Relaxed structures: Au3In2 with Sb on 2 of 8 In sites

The cell and atoms relaxed within their starting symmetry. The learned potential PET-MAD chose the sites of any additives.

The crystal (Au6In3Sb), relaxed in r2SCAN:
{"group": "Pm", "cell": {"a": 5.829, "b": 4.77, "c": 7.848, "beta": 92.44}, "sites": [["Au", "1a", 0.005, 0, 0.9945], ["Au", "1a", 0.2018, 0, 0.6532], ["Au", "1a", 0.8025, 0, 0.3463], ["Au", "1b", 0.2087, 0.5, 0.1538], ["Au", "1b", 0.7986, 0.5, 0.8456], ["Au", "1b", 0.9749, 0.5, 0.5082], ["In", "1a", 0.6831, 0, 0.6883], ["In", "1b", 0.3152, 0.5, 0.8139], ["In", "1b", 0.696, 0.5, 0.1811], ["Sb", "1a", 0.3137, 0, 0.315]]}
